Relaxed structures from a DFT study of these cases:
- a 2-atom Pt cluster on bare β-Si3N4(0001)
- a single Pt adatom on bare β-Si3N4(0001)
- a 3-atom Pt cluster on bare β-Si3N4(0001)
- a 4-atom Pt cluster on bare β-Si3N4(0001)
- a 5-atom Pt cluster on bare β-Si3N4(0001)
- a 6-atom Pt cluster on bare β-Si3N4(0001)

They can include metastable forms and reference structures, such as a clean host or a free molecule. Learned potentials proposed many of the starting structures, and made any amorphous part.

A slab (H18N60Pt6Si45), relaxed in r2SCAN+rVV10 with the first 60 atoms held:
129
Lattice="13.1581 0 0 -6.5791 11.3953 0 0 0 25.8" pbc="T T F"
H 10.907 0.976 2
H 6.859 1.36 2
H 1.971 1.461 2
H 4.328 4.775 2
H 0.28 5.159 2
H 8.55 5.26 2
H -2.251 8.573 2
H 6.859 8.957 2
H 1.971 9.058 2
H 4.547 1.866 2.36
H -0.658 2.726 2.36
H 9.269 3.005 2.36
H -2.032 5.664 2.36
H 5.922 6.525 2.36
H 2.69 6.803 2.36
H 4.547 9.463 2.36
H -0.657 10.323 2.36
H -3.889 10.601 2.36
N 8.772 0 3.197
Si 10.487 0.212 3.197
Si 7.731 1.379 3.197
Si 1.52 2.207 3.197
N -0.204 2.392 3.197
N 4.609 2.426 3.197
N 8.752 2.779 3.197
N 2.193 3.798 3.197
Si 3.908 4.011 3.197
Si 1.152 5.177 3.197
Si 8.099 6.006 3.197
N -1.97 6.225 3.197
N 6.376 6.19 3.197
N 2.173 6.577 3.197
N -4.386 7.597 3.197
Si -2.672 7.809 3.197
Si 7.731 8.975 3.197
Si 1.52 9.804 3.197
N -0.204 9.989 3.197
N 4.609 10.023 3.197
N -4.406 10.375 3.197
N 4.386 0 4.649
N 10.985 1.02 4.649
N 1.97 1.372 4.649
N 6.782 1.406 4.649
Si 5.059 1.591 4.649
Si -1.152 2.42 4.649
Si 9.251 3.586 4.649
N -2.193 3.798 4.649
N 4.406 4.818 4.649
N 0.203 5.205 4.649
N 8.549 5.171 4.649
Si -1.52 5.39 4.649
Si 5.427 6.218 4.649
Si 2.672 7.384 4.649
N 4.386 7.597 4.649
N -2.173 8.617 4.649
N 1.97 8.969 4.649
N 6.782 9.003 4.649
Si 5.059 9.188 4.649
Si -1.152 10.017 4.649
Si -3.908 11.183 4.649
Si 10.495 0.173 6.084
Si 7.745 1.384 6.065
Si 1.505 2.235 6.073
N -0.228 2.37 6.12
N 4.673 2.451 6.103
N 8.714 2.825 6.122
N 2.208 3.808 6.107
Si 3.927 4.014 6.084
Si 1.173 5.198 6.083
Si 8.061 5.989 6.089
N -1.96 6.213 6.104
N 6.338 6.159 6.128
N 2.196 6.59 6.111
N 8.765 7.574 6.135
Si -2.672 7.788 6.091
Si 7.738 8.973 6.09
Si 1.516 9.791 6.102
N -0.209 9.977 6.097
N 4.65 10.007 6.13
N -4.404 10.377 6.088
N 2.189 11.39 6.109
N 4.393 0.036 7.5
N 10.867 1.035 7.503
N 6.795 1.313 7.531
N 2.069 1.429 7.471
N 0.203 5.1 7.492
N -2.219 8.643 7.526
N 1.984 8.967 7.538
Si -1.203 10.049 7.521
Si -3.871 11.226 7.518
Si 5.07 1.617 7.61
Si -1.239 2.379 7.557
Si 9.221 3.58 7.632
N 10.94 3.792 7.63
N 4.313 4.871 7.574
N 8.605 5.218 7.588
Si -1.507 5.376 7.575
Si 2.68 7.367 7.631
N 6.836 8.929 7.557
Si 5.423 6.249 7.678
N 4.392 7.655 7.696
Si 5.117 9.252 7.683
Si 7.914 1.198 8.782
Si 3.791 3.788 8.783
Si 7.989 6.286 8.787
Si 10.5 0.236 9.049
Si 1.558 2.035 8.987
N -0.162 2.148 8.95
N 4.584 2.402 9.011
N 8.743 2.616 9.03
Si 1.093 5.149 8.998
N -1.967 6.246 9
N 6.406 6.247 9.041
N 2.129 6.499 9.021
Si -2.531 7.851 9.046
Si 7.836 9.143 8.953
Si 1.365 9.577 9.038
N -0.298 10.157 9.002
N -4.309 10.478 8.991
N 4.937 10.284 9.066
N 2.14 3.703 9.244
N 2.167 11.181 9.216
N -4.322 7.707 9.287
Pt -6.214 11.335 9.488
Pt 0.703 7.637 10.056
Pt 10.39 2.215 10.205
Pt -0.79 5.186 10.284
Pt -1.288 9.208 10.417
Pt -0.357 2.683 10.805

A slab (H18N60Pt6Si45, net moment 2 μB), relaxed in r2SCAN+rVV10 with the first 60 atoms held:
129
Lattice="13.1581 0 0 -6.5791 11.3953 0 0 0 25.8" pbc="T T F"
H 10.907 0.976 2
H 6.859 1.36 2
H 1.971 1.461 2
H 4.328 4.775 2
H 0.28 5.159 2
H 8.55 5.26 2
H -2.251 8.573 2
H 6.859 8.957 2
H 1.971 9.058 2
H 4.547 1.866 2.36
H -0.658 2.726 2.36
H 9.269 3.005 2.36
H -2.032 5.664 2.36
H 5.922 6.525 2.36
H 2.69 6.803 2.36
H 4.547 9.463 2.36
H -0.657 10.323 2.36
H -3.889 10.601 2.36
N 8.772 0 3.197
Si 10.487 0.212 3.197
Si 7.731 1.379 3.197
Si 1.52 2.207 3.197
N -0.204 2.392 3.197
N 4.609 2.426 3.197
N 8.752 2.779 3.197
N 2.193 3.798 3.197
Si 3.908 4.011 3.197
Si 1.152 5.177 3.197
Si 8.099 6.006 3.197
N -1.97 6.225 3.197
N 6.376 6.19 3.197
N 2.173 6.577 3.197
N -4.386 7.597 3.197
Si -2.672 7.809 3.197
Si 7.731 8.975 3.197
Si 1.52 9.804 3.197
N -0.204 9.989 3.197
N 4.609 10.023 3.197
N -4.406 10.375 3.197
N 4.386 0 4.649
N 10.985 1.02 4.649
N 1.97 1.372 4.649
N 6.782 1.406 4.649
Si 5.059 1.591 4.649
Si -1.152 2.42 4.649
Si 9.251 3.586 4.649
N -2.193 3.798 4.649
N 4.406 4.818 4.649
N 0.203 5.205 4.649
N 8.549 5.171 4.649
Si -1.52 5.39 4.649
Si 5.427 6.218 4.649
Si 2.672 7.384 4.649
N 4.386 7.597 4.649
N -2.173 8.617 4.649
N 1.97 8.969 4.649
N 6.782 9.003 4.649
Si 5.059 9.188 4.649
Si -1.152 10.017 4.649
Si -3.908 11.183 4.649
N 8.786 0.015 6.114
Si 10.516 0.177 6.09
Si 7.743 1.396 6.074
Si 1.507 2.221 6.092
N -0.217 2.396 6.098
N 4.676 2.417 6.13
N 8.699 2.831 6.107
N 2.209 3.794 6.1
Si 3.928 3.989 6.082
Si 1.174 5.19 6.075
Si 8.055 6.012 6.073
N 6.324 6.15 6.13
N -1.953 6.237 6.078
N 2.166 6.61 6.121
N 8.772 7.595 6.113
Si -2.666 7.803 6.115
Si 7.752 8.986 6.077
Si 1.521 9.817 6.077
N -0.214 9.944 6.104
N 4.665 10.004 6.129
N -4.398 10.402 6.115
N 10.964 1.038 7.513
Si -1.259 2.476 7.484
N 10.887 3.822 7.476
N 0.192 5.098 7.473
Si -1.529 5.37 7.515
N 6.827 8.883 7.529
N 2.157 9.066 7.493
N 6.852 1.292 7.583
N 1.953 1.423 7.557
Si 9.186 3.63 7.615
N 4.256 4.842 7.58
N 8.572 5.253 7.551
Si 2.644 7.398 7.632
N -2.213 8.574 7.62
Si 5.11 9.171 7.646
Si -1.159 9.966 7.593
Si -3.884 11.235 7.588
N -2.162 11.379 7.609
Si 5.114 1.581 7.659
Si 5.394 6.184 7.679
N 4.368 7.589 7.699
Si 8.063 1.397 8.78
Si 3.75 3.724 8.774
Si 7.912 6.21 8.791
Si 7.847 9.063 8.893
N -0.082 9.949 8.93
Si 1.585 9.862 8.893
Si 10.706 0.207 9.023
N 4.611 2.394 9.031
N -0.364 2.691 9.02
N 8.81 2.801 9.035
Si 1.064 5.181 8.986
N -2.005 6.096 8.971
N 1.84 6.714 9.022
N -4.412 10.451 9.015
Si 1.328 2.059 9.062
N 6.334 6.16 9.066
Si -2.579 7.691 9.121
N 4.928 10.127 9.066
N 2.103 3.735 9.242
N -4.391 7.622 9.268
N 2.353 11.379 9.27
Pt -6.284 11.259 9.673
Pt 0.412 8.103 9.88
Pt -0.828 4.654 10.188
Pt 11.789 1.719 10.402
Pt -1.795 8.699 10.976
Pt -0.483 6.587 11.695

A slab (H18N60Pt6Si45), relaxed in r2SCAN+rVV10 with the first 60 atoms held:
129
Lattice="13.1581 0 0 -6.5791 11.3953 0 0 0 25.8" pbc="T T F"
H 10.907 0.976 2
H 6.859 1.36 2
H 1.971 1.461 2
H 4.328 4.775 2
H 0.28 5.159 2
H 8.55 5.26 2
H -2.251 8.573 2
H 6.859 8.957 2
H 1.971 9.058 2
H 4.547 1.866 2.36
H -0.658 2.726 2.36
H 9.269 3.005 2.36
H -2.032 5.664 2.36
H 5.922 6.525 2.36
H 2.69 6.803 2.36
H 4.547 9.463 2.36
H -0.657 10.323 2.36
H -3.889 10.601 2.36
N 8.772 0 3.197
Si 10.487 0.212 3.197
Si 7.731 1.379 3.197
Si 1.52 2.207 3.197
N -0.204 2.392 3.197
N 4.609 2.426 3.197
N 8.752 2.779 3.197
N 2.193 3.798 3.197
Si 3.908 4.011 3.197
Si 1.152 5.177 3.197
Si 8.099 6.006 3.197
N -1.97 6.225 3.197
N 6.376 6.19 3.197
N 2.173 6.577 3.197
N -4.386 7.597 3.197
Si -2.672 7.809 3.197
Si 7.731 8.975 3.197
Si 1.52 9.804 3.197
N -0.204 9.989 3.197
N 4.609 10.023 3.197
N -4.406 10.375 3.197
N 4.386 0 4.649
N 10.985 1.02 4.649
N 1.97 1.372 4.649
N 6.782 1.406 4.649
Si 5.059 1.591 4.649
Si -1.152 2.42 4.649
Si 9.251 3.586 4.649
N -2.193 3.798 4.649
N 4.406 4.818 4.649
N 0.203 5.205 4.649
N 8.549 5.171 4.649
Si -1.52 5.39 4.649
Si 5.427 6.218 4.649
Si 2.672 7.384 4.649
N 4.386 7.597 4.649
N -2.173 8.617 4.649
N 1.97 8.969 4.649
N 6.782 9.003 4.649
Si 5.059 9.188 4.649
Si -1.152 10.017 4.649
Si -3.908 11.183 4.649
N 8.773 0.018 6.115
Si 10.508 0.172 6.087
Si 7.746 1.402 6.069
Si 1.502 2.223 6.074
N -0.226 2.362 6.108
N 4.672 2.448 6.105
N 8.712 2.838 6.128
N 2.207 3.803 6.113
Si 3.925 4.01 6.081
Si 1.171 5.198 6.082
Si 8.062 5.996 6.086
N -1.976 6.214 6.096
N 6.342 6.161 6.119
N 2.177 6.603 6.114
N 8.742 7.585 6.134
Si -2.696 7.793 6.087
Si 7.726 8.996 6.114
Si 1.517 9.815 6.082
N -0.207 9.968 6.093
N 4.633 9.994 6.125
N -4.389 10.386 6.11
N 4.448 0.031 7.513
N 10.931 0.99 7.528
N 2.053 1.412 7.479
N 0.196 5.113 7.479
Si -1.508 5.344 7.536
N -2.266 8.645 7.516
N 2.055 9.034 7.52
Si -1.188 9.998 7.545
Si -3.825 11.228 7.542
N 6.809 1.368 7.554
Si 5.075 1.62 7.612
Si -1.202 2.381 7.569
Si 9.233 3.614 7.626
N 10.94 3.772 7.588
N 4.339 4.866 7.561
N 8.617 5.246 7.591
Si 2.637 7.395 7.635
N 6.825 9.016 7.589
Si 5.436 6.24 7.66
N 4.368 7.601 7.666
Si 5.07 9.194 7.663
Si 7.92 1.294 8.802
Si 3.828 3.824 8.789
Si 8.01 6.347 8.784
N -0.067 2.395 8.867
Si 1.351 9.716 8.92
Si 10.477 0.198 9.037
Si 1.617 2.162 8.96
N 4.558 2.399 9.016
Si 1.072 5.232 8.993
N -2.011 6.17 8.983
N 6.421 6.265 9.019
N 1.891 6.706 9.021
Si -2.491 7.825 9.036
N -0.302 9.908 8.995
N 8.813 2.664 9.056
Si 7.763 9.248 9.065
N 4.615 10.058 9.095
N -4.156 10.462 9.057
N 2.188 3.837 9.231
N -4.306 7.76 9.301
N 2.121 11.257 9.255
Pt -0.058 7.848 9.575
Pt 6.314 10.698 10.108
Pt 10.471 2.163 10.219
Pt -0.789 5.197 10.309
Pt 1.945 0.487 10.444
Pt -0.266 2.617 10.771

A slab (H18N60Pt6Si45, net moment 2 μB), relaxed in r2SCAN+rVV10 with the first 60 atoms held:
129
Lattice="13.1581 0 0 -6.5791 11.3953 0 0 0 25.8" pbc="T T F"
H 10.907 0.976 2
H 6.859 1.36 2
H 1.971 1.461 2
H 4.328 4.775 2
H 0.28 5.159 2
H 8.55 5.26 2
H -2.251 8.573 2
H 6.859 8.957 2
H 1.971 9.058 2
H 4.547 1.866 2.36
H -0.658 2.726 2.36
H 9.269 3.005 2.36
H -2.032 5.664 2.36
H 5.922 6.525 2.36
H 2.69 6.803 2.36
H 4.547 9.463 2.36
H -0.657 10.323 2.36
H -3.889 10.601 2.36
N 8.772 0 3.197
Si 10.487 0.212 3.197
Si 7.731 1.379 3.197
Si 1.52 2.207 3.197
N -0.204 2.392 3.197
N 4.609 2.426 3.197
N 8.752 2.779 3.197
N 2.193 3.798 3.197
Si 3.908 4.011 3.197
Si 1.152 5.177 3.197
Si 8.099 6.006 3.197
N -1.97 6.225 3.197
N 6.376 6.19 3.197
N 2.173 6.577 3.197
N -4.386 7.597 3.197
Si -2.672 7.809 3.197
Si 7.731 8.975 3.197
Si 1.52 9.804 3.197
N -0.204 9.989 3.197
N 4.609 10.023 3.197
N -4.406 10.375 3.197
N 4.386 0 4.649
N 10.985 1.02 4.649
N 1.97 1.372 4.649
N 6.782 1.406 4.649
Si 5.059 1.591 4.649
Si -1.152 2.42 4.649
Si 9.251 3.586 4.649
N -2.193 3.798 4.649
N 4.406 4.818 4.649
N 0.203 5.205 4.649
N 8.549 5.171 4.649
Si -1.52 5.39 4.649
Si 5.427 6.218 4.649
Si 2.672 7.384 4.649
N 4.386 7.597 4.649
N -2.173 8.617 4.649
N 1.97 8.969 4.649
N 6.782 9.003 4.649
Si 5.059 9.188 4.649
Si -1.152 10.017 4.649
Si -3.908 11.183 4.649
Si 10.491 0.191 6.065
Si 7.727 1.398 6.08
Si 1.496 2.204 6.075
N -0.229 2.358 6.106
N 4.633 2.404 6.106
N 8.717 2.823 6.113
N 2.18 3.791 6.111
Si 3.911 3.97 6.077
Si 1.168 5.191 6.094
Si 8.09 6.023 6.071
N -1.972 6.208 6.097
N 6.372 6.184 6.099
N 2.181 6.598 6.101
N -4.383 7.615 6.133
Si -2.651 7.801 6.107
Si 7.756 9.016 6.077
Si 1.48 9.8 6.09
N -0.233 9.98 6.124
N 4.671 10.031 6.12
N -4.401 10.421 6.125
N 2.192 11.392 6.125
N 10.933 1.013 7.536
N 6.782 1.326 7.547
N 2.013 1.426 7.544
N 10.942 3.76 7.54
N 4.338 4.839 7.476
N 0.215 5.214 7.537
Si -1.526 5.325 7.546
Si 2.723 7.423 7.537
N 4.432 7.63 7.532
N 1.98 8.98 7.52
Si -1.16 2.402 7.617
Si 9.222 3.614 7.632
N 8.554 5.25 7.567
Si 5.402 6.179 7.562
N -2.196 8.602 7.571
N 6.841 8.956 7.583
Si 5.117 9.2 7.612
Si -1.158 10.013 7.637
N 4.412 0.015 7.659
Si 5.041 1.65 7.675
Si -3.887 11.221 7.655
Si 10.387 0.061 8.8
Si 7.92 1.486 8.777
Si 1.359 2.381 8.789
Si 7.923 6.199 8.827
Si -5.122 9.054 8.806
N 2.338 6.435 8.95
N -0.24 2.392 9.018
N 4.618 2.533 9.018
N 8.752 2.832 9.04
Si 3.916 4.016 8.991
N -2.071 6.07 8.973
Si 1.068 5.189 9.057
N 6.29 6.168 9.063
Si -2.474 7.732 9.058
Si 1.573 9.716 9.053
N -0.156 9.812 9.066
N 4.591 10.033 9.057
N -4.364 10.434 9.064
N 8.73 0.034 9.205
N 2.144 3.806 9.251
N -4.329 7.598 9.292
Pt 4.17 6.154 9.997
Pt 3.292 8.888 10.277
Pt -0.676 8.394 10.413
Pt -0.729 5.809 10.492
Pt 1.693 6.963 10.837
Pt -0.036 7.133 12.609

A slab (H18N60Pt6Si45), relaxed in r2SCAN+rVV10 with the first 60 atoms held:
129
Lattice="13.1581 0 0 -6.5791 11.3953 0 0 0 25.8" pbc="T T F"
H 10.907 0.976 2
H 6.859 1.36 2
H 1.971 1.461 2
H 4.328 4.775 2
H 0.28 5.159 2
H 8.55 5.26 2
H -2.251 8.573 2
H 6.859 8.957 2
H 1.971 9.058 2
H 4.547 1.866 2.36
H -0.658 2.726 2.36
H 9.269 3.005 2.36
H -2.032 5.664 2.36
H 5.922 6.525 2.36
H 2.69 6.803 2.36
H 4.547 9.463 2.36
H -0.657 10.323 2.36
H -3.889 10.601 2.36
N 8.772 0 3.197
Si 10.487 0.212 3.197
Si 7.731 1.379 3.197
Si 1.52 2.207 3.197
N -0.204 2.392 3.197
N 4.609 2.426 3.197
N 8.752 2.779 3.197
N 2.193 3.798 3.197
Si 3.908 4.011 3.197
Si 1.152 5.177 3.197
Si 8.099 6.006 3.197
N -1.97 6.225 3.197
N 6.376 6.19 3.197
N 2.173 6.577 3.197
N -4.386 7.597 3.197
Si -2.672 7.809 3.197
Si 7.731 8.975 3.197
Si 1.52 9.804 3.197
N -0.204 9.989 3.197
N 4.609 10.023 3.197
N -4.406 10.375 3.197
N 4.386 0 4.649
N 10.985 1.02 4.649
N 1.97 1.372 4.649
N 6.782 1.406 4.649
Si 5.059 1.591 4.649
Si -1.152 2.42 4.649
Si 9.251 3.586 4.649
N -2.193 3.798 4.649
N 4.406 4.818 4.649
N 0.203 5.205 4.649
N 8.549 5.171 4.649
Si -1.52 5.39 4.649
Si 5.427 6.218 4.649
Si 2.672 7.384 4.649
N 4.386 7.597 4.649
N -2.173 8.617 4.649
N 1.97 8.969 4.649
N 6.782 9.003 4.649
Si 5.059 9.188 4.649
Si -1.152 10.017 4.649
Si -3.908 11.183 4.649
Si 10.504 0.182 6.098
Si 7.75 1.389 6.064
Si 1.506 2.213 6.097
N -0.218 2.392 6.097
N 4.659 2.418 6.116
N 8.739 2.804 6.1
N 2.191 3.812 6.132
Si 3.926 3.992 6.085
Si 1.156 5.203 6.08
Si 8.049 6.003 6.096
N -1.924 6.231 6.117
N 6.337 6.155 6.117
N 2.146 6.613 6.108
N -4.382 7.592 6.137
Si -2.67 7.796 6.066
Si 7.737 8.995 6.101
Si 1.51 9.791 6.079
N -0.216 9.95 6.108
N 4.602 9.993 6.1
N -4.38 10.385 6.104
N 2.191 11.392 6.134
N 10.957 1.007 7.539
N 2.023 1.415 7.523
N 8.556 5.219 7.54
N -2.211 8.631 7.55
N 2.066 9.004 7.538
N 6.775 8.993 7.515
N 6.843 1.37 7.552
Si 5.093 1.594 7.644
Si -1.172 2.408 7.564
Si 9.23 3.646 7.554
N 10.946 3.802 7.558
N 4.328 4.804 7.565
N 0.193 5.132 7.571
Si -1.532 5.37 7.595
Si 2.681 7.356 7.639
N 4.391 7.542 7.6
Si 5.051 9.123 7.57
Si -1.118 10.018 7.635
Si -3.867 11.224 7.564
N -2.153 11.394 7.592
Si 5.446 6.166 7.678
Si 7.966 1.327 8.801
Si 3.867 3.744 8.813
Si 1.405 5.154 8.783
Si -2.916 7.708 8.754
Si 1.433 9.945 8.789
N -0.207 2.4 8.965
N 8.791 2.742 8.991
Si 7.998 6.019 9.026
N -2.172 6.226 9.015
N 2.168 6.546 9.019
Si 7.578 9.143 9.046
N -0.157 10.024 9.013
N 4.617 9.958 9.004
N -4.429 10.449 8.989
Si 10.681 0.197 9.067
Si 1.474 2.051 9.063
N 4.684 2.386 9.058
N 6.372 6.098 9.061
N 8.642 7.718 9.237
N 2.198 3.71 9.265
N 2.291 11.36 9.273
Pt 10.31 2.799 10.285
Pt 9.79 5.247 10.334
Pt 1.448 0.23 10.468
Pt 12.22 1.193 10.51
Pt 5.978 9.845 10.522
Pt 6.574 11.349 12.569

A slab (H18N60Pt6Si45), relaxed in PBEsol with the first 60 atoms held:
129
Lattice="13.1581 0 0 -6.5791 11.3953 0 0 0 25.8" pbc="T T F"
H 10.907 0.976 2
H 6.859 1.36 2
H 1.971 1.461 2
H 4.328 4.775 2
H 0.28 5.159 2
H 8.55 5.26 2
H -2.251 8.573 2
H 6.859 8.957 2
H 1.971 9.058 2
H 4.547 1.866 2.36
H -0.658 2.726 2.36
H 9.269 3.005 2.36
H -2.032 5.664 2.36
H 5.922 6.525 2.36
H 2.69 6.803 2.36
H 4.547 9.463 2.36
H -0.657 10.323 2.36
H -3.889 10.601 2.36
N 8.772 0 3.197
Si 10.487 0.212 3.197
Si 7.731 1.379 3.197
Si 1.52 2.207 3.197
N -0.204 2.392 3.197
N 4.609 2.426 3.197
N 8.752 2.779 3.197
N 2.193 3.798 3.197
Si 3.908 4.011 3.197
Si 1.152 5.177 3.197
Si 8.099 6.006 3.197
N -1.97 6.225 3.197
N 6.376 6.19 3.197
N 2.173 6.577 3.197
N -4.386 7.597 3.197
Si -2.672 7.809 3.197
Si 7.731 8.975 3.197
Si 1.52 9.804 3.197
N -0.204 9.989 3.197
N 4.609 10.023 3.197
N -4.406 10.375 3.197
N 4.386 0 4.649
N 10.985 1.02 4.649
N 1.97 1.372 4.649
N 6.782 1.406 4.649
Si 5.059 1.591 4.649
Si -1.152 2.42 4.649
Si 9.251 3.586 4.649
N -2.193 3.798 4.649
N 4.406 4.818 4.649
N 0.203 5.205 4.649
N 8.549 5.171 4.649
Si -1.52 5.39 4.649
Si 5.427 6.218 4.649
Si 2.672 7.384 4.649
N 4.386 7.597 4.649
N -2.173 8.617 4.649
N 1.97 8.969 4.649
N 6.782 9.003 4.649
Si 5.059 9.188 4.649
Si -1.152 10.017 4.649
Si -3.908 11.183 4.649
N 8.772 0.022 6.129
Si 10.508 0.175 6.092
Si 7.739 1.405 6.08
Si 1.503 2.221 6.08
N -0.226 2.36 6.114
N 4.676 2.449 6.112
N 8.707 2.843 6.135
N 2.208 3.804 6.128
Si 3.926 4.013 6.088
Si 1.168 5.196 6.088
Si 8.067 5.992 6.093
N -1.976 6.219 6.101
N 6.345 6.163 6.123
N 2.176 6.603 6.12
N 8.739 7.584 6.149
Si -2.698 7.798 6.095
Si 7.72 8.995 6.123
Si 1.523 9.816 6.089
N -0.203 9.968 6.099
N 4.631 9.992 6.128
N -4.391 10.385 6.119
N 4.453 0.024 7.529
N 10.934 0.988 7.537
N 2.071 1.412 7.483
N 0.192 5.111 7.488
N -2.275 8.655 7.527
N 2.074 9.039 7.528
N 6.805 1.378 7.576
Si 5.063 1.621 7.625
Si -1.201 2.385 7.584
Si 9.235 3.61 7.636
N 10.94 3.778 7.589
N 4.348 4.874 7.567
N 8.624 5.248 7.603
Si -1.513 5.354 7.552
Si 2.63 7.39 7.645
N 6.817 9.015 7.603
Si -1.175 9.994 7.56
Si -3.824 11.217 7.563
Si 5.449 6.247 7.668
N 4.363 7.596 7.675
Si 5.059 9.192 7.67
Si 7.937 1.286 8.817
Si 3.829 3.84 8.8
Si 8.014 6.373 8.785
N -0.037 2.417 8.863
Si 1.365 9.703 8.941
Si 1.66 2.176 8.972
N 4.521 2.387 9.039
Si 1.051 5.234 9.013
N -2.01 6.179 9.014
N 6.421 6.275 9.043
N 1.856 6.73 9.043
N -0.3 9.886 9.024
Si 10.491 0.198 9.056
N 8.841 2.659 9.083
Si -2.492 7.846 9.061
Si 7.746 9.268 9.088
N 4.605 10.037 9.117
N -4.161 10.481 9.104
N 2.193 3.864 9.259
N -4.31 7.785 9.331
N 2.132 11.249 9.297
Pt -0.047 7.833 9.566
Pt 6.273 10.767 10.092
Pt 10.519 2.189 10.194
Pt -0.813 5.163 10.313
Pt 1.897 0.514 10.471
Pt -0.219 2.619 10.76

A slab (H18N60Pt6Si45), relaxed in rev-vdW-DF2 with the first 60 atoms held:
129
Lattice="13.1581 0 0 -6.5791 11.3953 0 0 0 25.8" pbc="T T F"
H 10.907 0.976 2
H 6.859 1.36 2
H 1.971 1.461 2
H 4.328 4.775 2
H 0.28 5.159 2
H 8.55 5.26 2
H -2.251 8.573 2
H 6.859 8.957 2
H 1.971 9.058 2
H 4.547 1.866 2.36
H -0.658 2.726 2.36
H 9.269 3.005 2.36
H -2.032 5.664 2.36
H 5.922 6.525 2.36
H 2.69 6.803 2.36
H 4.547 9.463 2.36
H -0.657 10.323 2.36
H -3.889 10.601 2.36
N 8.772 0 3.197
Si 10.487 0.212 3.197
Si 7.731 1.379 3.197
Si 1.52 2.207 3.197
N -0.204 2.392 3.197
N 4.609 2.426 3.197
N 8.752 2.779 3.197
N 2.193 3.798 3.197
Si 3.908 4.011 3.197
Si 1.152 5.177 3.197
Si 8.099 6.006 3.197
N -1.97 6.225 3.197
N 6.376 6.19 3.197
N 2.173 6.577 3.197
N -4.386 7.597 3.197
Si -2.672 7.809 3.197
Si 7.731 8.975 3.197
Si 1.52 9.804 3.197
N -0.204 9.989 3.197
N 4.609 10.023 3.197
N -4.406 10.375 3.197
N 4.386 0 4.649
N 10.985 1.02 4.649
N 1.97 1.372 4.649
N 6.782 1.406 4.649
Si 5.059 1.591 4.649
Si -1.152 2.42 4.649
Si 9.251 3.586 4.649
N -2.193 3.798 4.649
N 4.406 4.818 4.649
N 0.203 5.205 4.649
N 8.549 5.171 4.649
Si -1.52 5.39 4.649
Si 5.427 6.218 4.649
Si 2.672 7.384 4.649
N 4.386 7.597 4.649
N -2.173 8.617 4.649
N 1.97 8.969 4.649
N 6.782 9.003 4.649
Si 5.059 9.188 4.649
Si -1.152 10.017 4.649
Si -3.908 11.183 4.649
N 8.775 0.018 6.13
Si 10.511 0.178 6.102
Si 7.742 1.402 6.083
Si 1.504 2.217 6.089
N -0.227 2.36 6.121
N 4.672 2.449 6.116
N 8.712 2.839 6.14
N 2.205 3.803 6.129
Si 3.925 4.014 6.094
Si 1.164 5.198 6.097
Si 8.066 5.992 6.099
N -1.975 6.215 6.107
N 6.342 6.163 6.131
N 2.176 6.605 6.127
N 8.742 7.586 6.149
Si -2.693 7.798 6.102
Si 7.719 8.995 6.129
Si 1.522 9.811 6.096
N -0.206 9.965 6.104
N 4.636 9.994 6.136
N -4.392 10.386 6.12
N 4.448 0.029 7.528
N 2.056 1.408 7.505
N 0.194 5.114 7.508
N -2.266 8.645 7.544
N 2.063 9.037 7.544
N 10.932 0.991 7.556
N 6.806 1.371 7.575
Si 5.07 1.623 7.631
Si -1.195 2.383 7.596
Si 9.231 3.608 7.648
N 10.94 3.772 7.608
N 4.341 4.868 7.581
N 8.618 5.245 7.611
Si -1.514 5.351 7.561
N 6.824 9.018 7.616
Si -1.178 9.998 7.569
Si -3.828 11.215 7.566
Si 5.444 6.24 7.682
Si 2.636 7.391 7.658
N 4.369 7.601 7.685
Si 5.066 9.199 7.684
Si 3.841 3.836 8.834
Si 8.013 6.335 8.828
Si 7.901 1.297 8.851
N -0.058 2.393 8.906
Si 1.635 2.156 9.003
Si 1.065 5.233 9.034
N -2.03 6.166 9.023
Si 1.364 9.711 8.962
N -0.299 9.919 9.035
Si 10.485 0.209 9.079
N 4.551 2.388 9.056
N 8.809 2.671 9.099
N 6.413 6.262 9.064
N 1.891 6.715 9.064
Si -2.491 7.838 9.084
Si 7.754 9.244 9.108
N 4.612 10.051 9.136
N -4.144 10.451 9.098
N 2.193 3.843 9.275
N -4.311 7.759 9.349
N 2.127 11.262 9.303
Pt -0.051 7.851 9.629
Pt 6.302 10.695 10.174
Pt 10.466 2.179 10.273
Pt -0.798 5.205 10.363
Pt 1.96 0.485 10.501
Pt -0.252 2.618 10.824
